Relaxed structures: bilayer LuOI

The layers stand free in vacuum.

One layer alone (2 I, 2 Lu and 2 O atoms), relaxed in r2SCAN+rVV10:
6
Lattice="3.8407 0 0 0 3.8407 0 0 0 29.16" pbc="T T F"
I 1.92 0 16.221
Lu 0 1.92 18.105
O 0 0 19.169
O 1.92 1.92 19.169
Lu 1.92 0 20.233
I 0 1.92 22.118
